Relaxed structures from a DFT study of an N vacancy near the interface of Si3N4 on Si(001)

They can include metastable forms and reference structures, such as a clean host or a free molecule. Learned potentials proposed many of the starting structures, and made any amorphous part.

A periodic cell (H18N71Si163, charge +1), relaxed in HSE06:
252
Lattice="11.5491 0 0 0 11.5491 0 0.5542 0.4135 28.1478" pbc="T T T"
N 6.852 3.518 0.028
Si 6.539 8.932 0.028
N 11.393 4.985 0.092
N 6.529 10.62 0.106
H 0.081 5.957 0.243
N 4.03 3.94 0.465
N 4.144 0.196 0.561
Si 9.7 0.435 0.796
Si 9.915 4.53 0.98
Si 9.704 8.452 0.956
Si 2.479 3.451 1.144
Si 5.633 3.796 1.212
Si 2.539 11.507 1.234
Si 2.816 7.719 1.358
Si 5.632 11.401 1.404
Si 5.207 7.825 1.563
Si 9.96 2.349 2.218
Si 2.127 5.656 2.358
Si 9.769 6.375 2.37
Si 5.886 5.8 2.517
Si 9.633 10.189 2.479
Si 5.983 1.909 2.574
Si 2.17 9.638 2.596
Si 2.268 1.796 2.706
Si 5.721 9.676 2.934
Si 8.03 2.157 3.727
Si 0.184 6.056 3.707
Si 0.2 2.147 3.79
Si 7.877 6.05 3.78
Si 0.101 9.884 3.775
Si 3.971 5.774 3.901
Si 7.83 9.85 3.96
Si 4.146 1.931 4.063
Si 3.85 9.742 4.234
Si 0.186 4.111 5.115
Si 7.935 4.079 5.123
Si 0.169 0.228 5.202
Si 7.9 0.273 5.236
Si 0.172 7.929 5.151
Si 4.055 3.93 5.314
Si 3.963 7.707 5.334
Si 7.861 7.89 5.252
Si 4.015 0.128 5.51
Si 9.835 4.067 6.526
Si 9.817 0.191 6.614
Si 2.069 4.041 6.571
Si 6.031 4.041 6.574
Si 2.029 7.858 6.624
Si 5.946 7.853 6.622
Si 9.818 7.869 6.568
Si 2.019 0.213 6.699
Si 6.025 0.197 6.703
Si 9.827 2.164 7.93
Si 9.826 5.958 7.949
Si 2.049 2.167 7.997
Si 5.994 2.161 7.999
Si 2.066 5.943 7.97
Si 5.985 5.941 7.979
Si 2.078 9.781 7.988
Si 5.993 9.773 8.006
Si 9.82 9.782 7.968
Si 4.02 2.175 9.307
Si 7.931 2.172 9.335
Si 4.021 5.974 9.299
Si 7.908 5.964 9.335
Si 4.029 9.794 9.324
Si 11.7 2.171 9.366
Si 11.726 5.95 9.352
Si 7.914 9.767 9.377
Si 11.729 9.765 9.371
Si 4.031 0.211 10.611
Si 7.934 0.223 10.643
Si 11.736 0.2 10.646
Si 4.014 4.091 10.697
Si 7.91 4.082 10.743
Si 4.029 7.864 10.715
Si 11.737 4.082 10.762
Si 7.901 7.835 10.766
Si 11.746 7.836 10.763
Si 5.972 0.246 11.928
Si 2.119 0.235 11.979
Si 9.846 0.178 12.025
Si 2.13 4.108 12.121
Si 5.933 4.104 12.055
Si 9.83 4.1 12.128
Si 9.828 7.809 12.142
Si 2.135 7.854 12.142
Si 5.937 7.853 12.111
Si 5.914 2.143 13.321
Si 2.098 9.884 13.344
Si 6.007 9.897 13.283
Si 2.17 2.135 13.383
Si 9.889 2.12 13.356
Si 9.822 9.793 13.379
Si 5.908 5.934 13.565
Si 9.837 5.94 13.635
Si 2.159 5.957 13.631
Si 7.885 2.044 14.536
Si 4.078 10.047 14.572
Si 11.825 2.117 14.736
Si 7.884 9.765 14.695
Si 11.736 9.84 14.729
Si 4.054 2.195 14.804
Si 7.83 5.878 14.934
Si 4.056 5.957 15.12
Si 11.798 5.965 15.054
Si 7.875 11.75 15.937
Si 4.157 8.249 15.973
Si 4.034 0.285 16.148
Si 7.875 3.768 16.069
Si 11.683 11.762 16.081
Si 7.781 7.895 16.165
Si 11.804 3.891 16.314
Si 11.853 8.047 16.257
Si 4.048 3.828 16.549
H 9.608 9.852 17.154
Si 9.701 0.705 17.31
Si 9.793 3.167 17.283
Si 9.749 8.36 17.314
Si 2.389 8.701 17.384
Si 6.052 11.72 17.392
Si 5.921 8.559 17.492
Si 2.034 11.773 17.457
Si 6.191 3.219 17.652
Si 1.999 3.32 18.051
N 6.11 10.162 18.187
N 2.141 10.223 18.308
N 6.293 1.569 18.461
N 2.808 7.377 18.457
N 1.698 1.609 18.569
H 11.628 6.95 18.626
N 5.659 7.433 18.791
N 9.733 4.021 18.865
N 6.663 4.344 18.935
H 6.417 6.769 18.909
H 6.847 10.131 18.9
Si 1.351 7.194 19.344
N 4.125 5.09 19.395
Si 4.185 6.811 19.395
N 11.111 9.92 19.445
Si 9.938 11.201 19.438
Si 9.794 8.756 19.62
Si 8.184 4.08 19.686
Si 11.155 4.303 19.791
Si 1.223 10.077 19.802
Si 0.808 1.363 20.076
Si 2.593 4.65 20.143
N 8.753 10.125 20.149
Si 6.422 1.692 20.22
Si 5.426 4.312 20.201
N 10.697 0.923 20.261
N 1.49 8.541 20.443
H 10.07 1.695 20.453
N 1.708 6.08 20.542
N 7.827 2.632 20.623
N 0.546 3.047 20.557
N 5.126 2.72 20.709
N 1.569 11.472 20.831
H 3.993 10.203 20.872
N 9.259 7.789 20.979
H 6.162 8.73 20.952
N 8.366 5.065 21.087
N 4.044 7.108 21.155
N 10.886 5.1 21.291
Si 2.432 7.542 21.445
N 5.992 0.563 21.495
H 6.501 5.839 21.638
Si 8.34 9.243 21.61
N 5.786 5.128 21.677
Si 9.529 6.196 21.704
N 6.618 9.228 21.713
N 3.125 4.328 21.787
N 3.993 10.388 21.874
Si 11.27 3.523 22.035
Si 8.307 3.602 21.995
Si 4.893 1.789 22.153
Si 4.259 5.676 22.199
Si 2.658 11.447 22.225
N 3.174 1.555 22.331
Si 5.696 10.571 22.281
N 9.808 2.798 22.352
H 11.549 8.703 22.476
Si 2.529 3.082 22.827
H 11.023 11.533 22.802
N 11.25 7.906 23.024
N 2.325 8.018 23.02
N 0.837 3.006 23.169
N 8.954 9.54 23.235
N 9.226 6.425 23.424
N 8.007 3.788 23.697
N 8.225 0.934 23.846
N 5.435 2.017 23.811
Si 9.78 8.078 23.837
N 2.086 10.806 23.777
N 10.888 11.508 23.81
Si 9.12 2.396 23.879
N 4.19 5.926 23.902
Si 1.055 7.386 23.916
N 6.048 10.807 23.987
N 1.335 5.746 24.077
H 4.421 7.892 24.197
Si 2.638 9.197 24.228
Si 9.226 11.072 24.186
Si 6.586 0.863 24.437
N 3.069 3.502 24.372
Si 8.369 5.304 24.488
H 0.596 5.239 24.557
N 4.274 8.806 24.614
Si 2.811 5.178 24.744
Si 12 2.721 24.815
Si 0.803 11.514 24.762
N 7.016 6.264 24.892
N 10.294 2.503 25.039
Si 5.463 5.626 25.015
Si 4.46 2.771 25.072
N 1.378 8.413 25.27
Si 5.527 9.744 25.256
N 1.304 1.461 25.51
N 10.083 8.391 25.545
N 5.21 4.127 25.786
N 11.953 4.056 25.884
N 8.797 10.822 25.852
N 9.114 4.864 26.004
N 11.9 10.693 26.136
N 6.567 0.983 26.176
Si 10.309 3.702 26.234
Si 11.655 9.023 26.241
N 3.923 1.698 26.305
N 6.966 8.817 26.268
Si 6.749 7.054 26.441
Si 8.801 9.211 26.352
N 2.795 5.323 26.479
N 4.73 10.544 26.499
N 5.165 6.509 26.555
Si 2.307 1.691 26.935
Si 5.032 0.594 26.991
H 4.006 10.012 26.961
Si 7.989 11.92 27.031
Si 4.422 5.051 27.069
Si 1.411 4.542 27.157
H 10.255 3.221 27.615
Si 8.577 5.064 27.676
N 7.778 6.562 27.68
Si 11.988 11.055 27.816
N 9.022 1.304 27.901
N 2.067 3.159 27.93
N 11.586 9.231 28.006
N 2.024 11.866 27.994
H 7.743 2.965 28.129
H 8.361 7.297 28.067
H 2.988 8.321 28.077
N 8.822 8.983 28.056

A periodic cell (H18N71Si163, net moment 1 μB), relaxed in HSE06:
252
Lattice="11.5491 0 0 0 11.5491 0 0.5542 0.4135 28.1478" pbc="T T T"
N 6.846 3.522 0.024
Si 6.533 8.936 0.017
N 11.387 4.986 0.088
N 6.521 10.624 0.102
H 0.063 5.963 0.224
N 4.023 3.943 0.458
N 4.138 0.21 0.552
Si 9.693 0.441 0.791
Si 9.703 8.46 0.946
Si 9.91 4.531 0.976
Si 2.471 3.453 1.134
Si 5.626 3.798 1.205
Si 2.533 11.515 1.22
Si 2.819 7.718 1.359
Si 5.624 11.405 1.395
Si 5.211 7.828 1.561
Si 9.958 2.349 2.218
Si 2.128 5.653 2.358
Si 9.771 6.375 2.367
Si 5.887 5.8 2.515
Si 9.636 10.19 2.478
Si 5.981 1.911 2.569
Si 2.173 9.642 2.588
Si 2.267 1.798 2.7
Si 5.721 9.681 2.929
Si 8.029 2.152 3.728
Si 0.186 6.051 3.707
Si 0.201 2.143 3.79
Si 7.88 6.044 3.779
Si 0.106 9.88 3.774
Si 3.974 5.768 3.901
Si 7.832 9.846 3.958
Si 4.147 1.927 4.061
Si 3.853 9.739 4.232
Si 0.195 4.104 5.118
Si 7.942 4.072 5.128
Si 0.177 0.221 5.204
Si 7.907 0.266 5.239
Si 0.182 7.923 5.15
Si 4.064 3.923 5.318
Si 3.969 7.702 5.332
Si 7.867 7.884 5.252
Si 4.023 0.124 5.511
Si 9.846 4.055 6.531
Si 9.828 0.18 6.617
Si 2.078 4.029 6.577
Si 6.04 4.028 6.584
Si 2.039 7.847 6.626
Si 5.953 7.842 6.625
Si 9.828 7.859 6.567
Si 2.029 0.203 6.704
Si 6.033 0.186 6.709
Si 9.843 2.151 7.938
Si 6.009 2.146 8.013
Si 2.064 2.154 8.007
Si 2.08 5.933 7.976
Si 5.998 5.932 7.986
Si 9.842 5.948 7.952
Si 2.092 9.768 7.993
Si 6.005 9.76 8.012
Si 9.836 9.768 7.97
Si 4.034 2.156 9.324
Si 7.952 2.155 9.349
Si 4.035 5.96 9.309
Si 7.927 5.951 9.341
Si 4.042 9.777 9.334
Si 11.717 2.153 9.379
Si 0.193 5.935 9.36
Si 0.198 9.747 9.379
Si 7.932 9.747 9.379
Si 4.046 0.187 10.631
Si 7.963 0.195 10.648
Si 11.758 0.177 10.659
Si 4.032 4.076 10.71
Si 4.047 7.848 10.73
Si 7.934 4.071 10.751
Si 11.756 4.068 10.773
Si 0.218 7.818 10.777
Si 7.928 7.819 10.777
Si 6.002 0.221 11.929
Si 2.134 0.209 12.008
Si 9.872 11.695 12.041
Si 2.149 4.088 12.137
Si 5.959 4.089 12.062
Si 9.853 4.085 12.142
Si 5.964 7.831 12.118
Si 2.155 7.83 12.163
Si 9.856 7.786 12.162
Si 5.94 2.119 13.314
Si 6.045 9.874 13.289
Si 2.18 2.116 13.403
Si 9.906 2.093 13.354
Si 9.866 9.762 13.414
Si 2.116 9.852 13.38
Si 5.939 5.918 13.578
Si 2.183 5.933 13.658
Si 9.878 5.922 13.664
Si 7.907 2.027 14.534
Si 4.118 10.019 14.578
Si 11.82 2.106 14.745
Si 7.917 9.739 14.714
Si 4.09 2.174 14.789
Si 11.77 9.783 14.802
Si 7.863 5.854 14.949
Si 4.094 5.919 15.137
Si 11.836 5.914 15.103
Si 7.899 11.735 15.937
Si 4.203 8.223 15.982
Si 4.066 0.269 16.137
Si 7.924 3.741 16.077
Si 11.699 11.75 16.09
Si 7.823 7.87 16.19
Si 0.328 3.839 16.36
Si 0.355 7.969 16.37
Si 4.098 3.777 16.554
H 9.676 9.806 17.167
Si 9.716 0.706 17.311
Si 9.819 3.169 17.323
Si 9.787 8.315 17.372
Si 2.461 8.737 17.41
Si 6.078 11.71 17.394
Si 2.065 11.795 17.444
Si 5.964 8.54 17.517
Si 6.222 3.209 17.637
Si 2.114 3.319 17.983
N 6.139 10.152 18.19
N 2.159 10.256 18.301
N 1.77 1.628 18.543
N 6.313 1.555 18.462
N 2.909 7.455 18.49
H 11.75 5.294 18.686
N 5.728 7.437 18.839
N 9.642 3.967 18.902
N 6.635 4.328 18.936
H 6.865 10.131 18.915
H 6.483 6.771 18.952
Si 1.362 7.296 19.27
N 4.119 5.119 19.388
Si 4.234 6.831 19.421
Si 9.951 11.233 19.446
N 11.125 9.961 19.475
Si 8.14 4.067 19.704
Si 11.096 4.475 19.726
Si 9.829 8.776 19.66
Si 1.24 10.136 19.801
Si 0.825 1.459 20.026
Si 2.552 4.674 20.089
N 10.715 1 20.201
Si 6.394 1.695 20.22
Si 5.389 4.302 20.186
N 8.774 10.153 20.171
H 10.089 1.793 20.277
N 1.547 8.619 20.442
N 0.532 3.166 20.468
N 1.699 6.152 20.48
N 7.769 2.64 20.667
N 5.072 2.707 20.679
N 1.563 11.545 20.813
H 3.952 10.149 20.904
N 9.241 7.811 21.001
H 6.152 8.737 20.957
N 8.325 5.08 21.098
N 4.053 7.123 21.172
N 10.854 5.163 21.309
Si 2.429 7.56 21.414
N 5.968 0.573 21.5
H 6.497 5.777 21.649
Si 8.327 9.263 21.613
N 5.752 5.096 21.68
Si 9.501 6.206 21.713
N 6.603 9.251 21.71
N 3.078 4.369 21.758
N 3.968 10.404 21.889
Si 8.285 3.617 22.004
Si 11.249 3.573 21.969
Si 4.87 1.803 22.144
Si 4.237 5.681 22.187
Si 2.636 11.482 22.21
N 3.158 1.582 22.341
N 9.799 2.825 22.336
Si 5.673 10.588 22.278
H 11.535 8.726 22.463
Si 2.501 3.116 22.798
H 11.004 11.561 22.794
N 11.238 7.94 23.027
N 2.316 8.025 23.003
N 0.809 3.034 23.125
N 8.932 9.557 23.245
N 9.208 6.448 23.437
N 8.002 3.799 23.709
N 8.217 0.952 23.845
N 5.422 2.035 23.803
Si 9.766 8.095 23.833
N 2.064 10.825 23.761
N 10.871 11.525 23.802
Si 9.125 2.411 23.858
N 4.177 5.939 23.898
Si 1.045 7.407 23.9
N 6.036 10.825 23.986
N 1.32 5.769 24.076
H 4.41 7.909 24.183
Si 2.628 9.215 24.197
Si 9.21 11.087 24.181
Si 6.576 0.884 24.428
N 3.046 3.521 24.352
H 0.575 5.26 24.543
Si 8.364 5.315 24.49
N 4.262 8.821 24.605
Si 2.795 5.197 24.734
Si 0.787 11.531 24.748
Si 11.994 2.743 24.776
N 7.005 6.265 24.898
N 10.291 2.513 25.027
Si 5.447 5.635 25.007
Si 4.436 2.786 25.052
Si 5.513 9.759 25.246
N 1.374 8.434 25.257
N 1.29 1.48 25.489
N 10.076 8.405 25.544
N 5.191 4.135 25.778
N 11.95 4.066 25.868
N 8.787 10.835 25.853
N 9.113 4.874 26.008
N 11.886 10.711 26.126
N 6.558 0.997 26.173
Si 10.309 3.707 26.222
Si 11.65 9.038 26.224
N 3.908 1.71 26.291
N 6.959 8.824 26.269
Si 8.796 9.223 26.347
Si 6.739 7.058 26.44
N 2.784 5.333 26.474
N 4.723 10.555 26.496
N 5.154 6.517 26.556
Si 2.292 1.702 26.916
H 3.986 10.03 26.945
Si 5.021 0.61 26.978
Si 7.978 11.93 27.026
Si 1.402 4.548 27.144
Si 4.41 5.058 27.061
H 10.263 3.228 27.606
Si 8.571 5.069 27.673
N 7.768 6.567 27.681
Si 11.978 11.065 27.805
N 9.008 1.311 27.907
N 2.057 3.165 27.922
N 11.582 9.242 27.995
N 2.015 11.877 27.983
H 7.739 2.969 28.124
H 8.355 7.302 28.061
H 2.989 8.315 28.079
N 8.818 8.99 28.054

A periodic cell (H18N71Si163, net moment 1 μB), relaxed in HSE06:
252
Lattice="11.5491 0 0 0 11.5491 0 0.5542 0.4135 28.1478" pbc="T T T"
N 6.851 3.521 0.026
Si 6.536 8.934 0.019
N 11.393 4.986 0.09
N 6.526 10.622 0.104
H 0.074 5.961 0.231
N 4.028 3.94 0.46
N 4.141 0.204 0.556
Si 9.696 0.439 0.793
Si 9.913 4.532 0.975
Si 9.703 8.458 0.952
Si 2.476 3.452 1.136
Si 5.631 3.797 1.207
Si 2.536 11.511 1.225
Si 2.817 7.72 1.356
Si 5.629 11.403 1.398
Si 5.209 7.828 1.559
Si 9.958 2.351 2.216
Si 2.127 5.655 2.354
Si 9.77 6.376 2.366
Si 5.886 5.801 2.513
Si 9.633 10.191 2.478
Si 5.982 1.91 2.569
Si 2.17 9.641 2.59
Si 2.267 1.798 2.701
Si 5.72 9.678 2.93
Si 8.029 2.156 3.726
Si 0.185 6.054 3.704
Si 0.2 2.146 3.788
Si 7.878 6.049 3.776
Si 0.102 9.882 3.773
Si 3.971 5.772 3.897
Si 7.83 9.848 3.957
Si 4.145 1.93 4.059
Si 3.85 9.741 4.231
Si 0.188 4.108 5.114
Si 7.936 4.077 5.122
Si 0.176 7.926 5.149
Si 0.171 0.225 5.201
Si 7.902 0.27 5.235
Si 4.057 3.928 5.312
Si 3.964 7.705 5.33
Si 7.862 7.887 5.25
Si 4.017 0.127 5.508
Si 9.838 4.062 6.525
Si 9.82 0.186 6.613
Si 2.071 4.037 6.571
Si 6.032 4.037 6.574
Si 5.946 7.848 6.621
Si 2.033 7.853 6.623
Si 9.821 7.864 6.565
Si 2.022 0.209 6.699
Si 6.026 0.192 6.703
Si 9.831 2.159 7.93
Si 9.831 5.953 7.949
Si 2.053 2.162 7.999
Si 5.997 2.157 8
Si 2.07 5.939 7.971
Si 5.989 5.938 7.98
Si 2.083 9.775 7.989
Si 5.996 9.768 8.006
Si 9.826 9.775 7.967
Si 4.024 2.169 9.31
Si 7.935 2.165 9.336
Si 4.026 5.968 9.303
Si 7.913 5.957 9.336
Si 4.033 9.787 9.328
Si 11.705 2.164 9.368
Si 11.731 5.942 9.354
Si 0.187 9.757 9.373
Si 7.919 9.757 9.374
Si 4.035 0.204 10.616
Si 7.94 0.211 10.638
Si 11.742 0.19 10.648
Si 4.02 4.084 10.702
Si 7.917 4.076 10.745
Si 4.035 7.857 10.721
Si 11.743 4.075 10.766
Si 7.91 7.827 10.768
Si 11.753 7.827 10.767
Si 5.981 0.235 11.926
Si 2.123 0.232 11.987
Si 9.849 11.719 12.022
Si 2.137 4.098 12.128
Si 5.943 4.095 12.058
Si 9.837 4.09 12.132
Si 5.947 7.839 12.114
Si 9.837 7.797 12.147
Si 2.141 7.841 12.151
Si 5.924 2.129 13.319
Si 2.101 9.876 13.347
Si 6.014 9.886 13.283
Si 2.17 2.129 13.398
Si 9.897 2.106 13.355
Si 9.827 9.786 13.379
Si 2.167 5.944 13.644
Si 5.918 5.924 13.572
Si 9.853 5.929 13.645
Si 7.896 2.037 14.534
Si 4.084 10.029 14.574
Si 11.816 2.127 14.747
Si 7.89 9.756 14.698
Si 11.738 9.834 14.734
Si 4.071 2.182 14.797
Si 7.844 5.862 14.939
Si 4.072 5.927 15.132
Si 11.81 5.937 15.073
Si 7.889 11.744 15.936
Si 4.155 8.23 15.976
Si 4.047 0.271 16.141
Si 7.913 3.752 16.077
Si 11.691 11.762 16.08
Si 7.787 7.884 16.168
Si 11.854 8.035 16.253
Si 11.858 3.873 16.362
Si 4.076 3.787 16.563
H 9.613 9.85 17.143
Si 9.712 0.714 17.31
Si 9.818 3.18 17.316
Si 9.752 8.36 17.319
Si 2.384 8.694 17.384
Si 6.065 11.712 17.389
Si 5.921 8.548 17.491
Si 2.049 11.771 17.453
Si 6.214 3.213 17.639
Si 2.074 3.318 18.01
N 6.117 10.152 18.181
N 2.144 10.221 18.303
N 1.745 1.611 18.55
N 6.306 1.557 18.458
N 2.794 7.38 18.465
H 11.596 7.088 18.683
N 5.651 7.425 18.788
N 9.685 3.993 18.894
N 6.647 4.333 18.936
H 6.404 6.756 18.908
H 6.85 10.12 18.898
N 4.108 5.092 19.397
Si 4.174 6.805 19.397
Si 1.342 7.22 19.375
Si 9.956 11.212 19.437
N 11.122 9.924 19.46
Si 9.804 8.763 19.629
Si 8.166 4.072 19.693
Si 11.176 4.444 19.722
Si 1.236 10.095 19.807
Si 0.83 1.418 20.05
Si 2.556 4.632 20.127
N 10.72 0.96 20.22
Si 6.409 1.69 20.217
Si 5.403 4.299 20.188
N 8.766 10.14 20.158
H 10.094 1.75 20.33
N 0.562 3.108 20.52
N 1.529 8.575 20.468
N 7.794 2.633 20.645
N 1.716 6.101 20.56
N 5.093 2.703 20.686
N 1.572 11.501 20.821
H 3.973 10.162 20.895
N 9.254 7.796 20.985
H 6.152 8.715 20.974
N 8.342 5.071 21.094
N 4.061 7.111 21.162
N 10.87 5.129 21.316
N 5.981 0.564 21.498
Si 2.45 7.548 21.454
H 6.508 5.786 21.636
Si 8.339 9.249 21.607
N 5.772 5.096 21.676
Si 9.521 6.189 21.705
N 6.615 9.236 21.714
N 3.114 4.33 21.78
N 3.983 10.387 21.888
Si 11.258 3.546 21.986
Si 8.302 3.605 21.995
Si 4.879 1.793 22.144
Si 4.254 5.664 22.188
Si 2.648 11.458 22.218
N 3.165 1.56 22.343
N 9.805 2.799 22.339
Si 5.688 10.577 22.279
H 11.552 8.717 22.471
Si 2.51 3.091 22.815
H 11.013 11.557 22.798
N 11.254 7.932 23.034
N 2.335 8.018 23.032
N 0.818 3.021 23.148
N 8.946 9.548 23.238
N 9.219 6.441 23.43
N 8.012 3.794 23.701
N 8.222 0.942 23.847
N 5.428 2.026 23.806
Si 9.777 8.087 23.832
N 2.077 10.812 23.775
N 10.88 11.517 23.806
Si 9.128 2.402 23.863
N 4.188 5.925 23.897
Si 1.055 7.397 23.917
N 6.044 10.815 23.988
N 1.331 5.758 24.079
H 4.419 7.901 24.195
Si 2.638 9.207 24.227
Si 9.219 11.079 24.181
Si 6.582 0.875 24.43
N 3.053 3.506 24.367
H 0.585 5.244 24.538
Si 8.372 5.31 24.484
N 4.273 8.811 24.622
Si 2.806 5.183 24.736
Si 11.996 2.732 24.793
Si 0.795 11.522 24.755
N 7.013 6.261 24.895
N 10.291 2.505 25.035
Si 5.458 5.626 25.008
Si 4.447 2.776 25.06
N 1.38 8.421 25.277
Si 5.526 9.752 25.253
N 1.294 1.47 25.501
N 10.081 8.397 25.546
N 5.202 4.127 25.782
N 11.951 4.06 25.877
N 8.793 10.828 25.852
N 9.115 4.871 26.005
N 11.89 10.703 26.131
N 6.563 0.99 26.174
Si 10.309 3.703 26.227
Si 11.651 9.03 26.235
N 3.915 1.702 26.298
N 6.964 8.819 26.269
Si 8.801 9.216 26.348
Si 6.746 7.053 26.438
N 2.792 5.326 26.476
N 4.732 10.549 26.502
N 5.162 6.51 26.555
Si 2.299 1.696 26.922
Si 5.028 0.602 26.984
H 4 10.02 26.954
Si 7.984 11.924 27.026
Si 1.408 4.545 27.148
Si 4.417 5.052 27.062
H 10.256 3.228 27.611
Si 8.575 5.067 27.671
N 7.773 6.564 27.68
Si 11.982 11.061 27.81
N 9.014 1.308 27.904
N 2.062 3.162 27.925
N 11.584 9.239 28.003
N 2.019 11.872 27.988
H 7.743 2.967 28.125
H 8.36 7.3 28.062
H 2.989 8.32 28.075
N 8.82 8.986 28.055
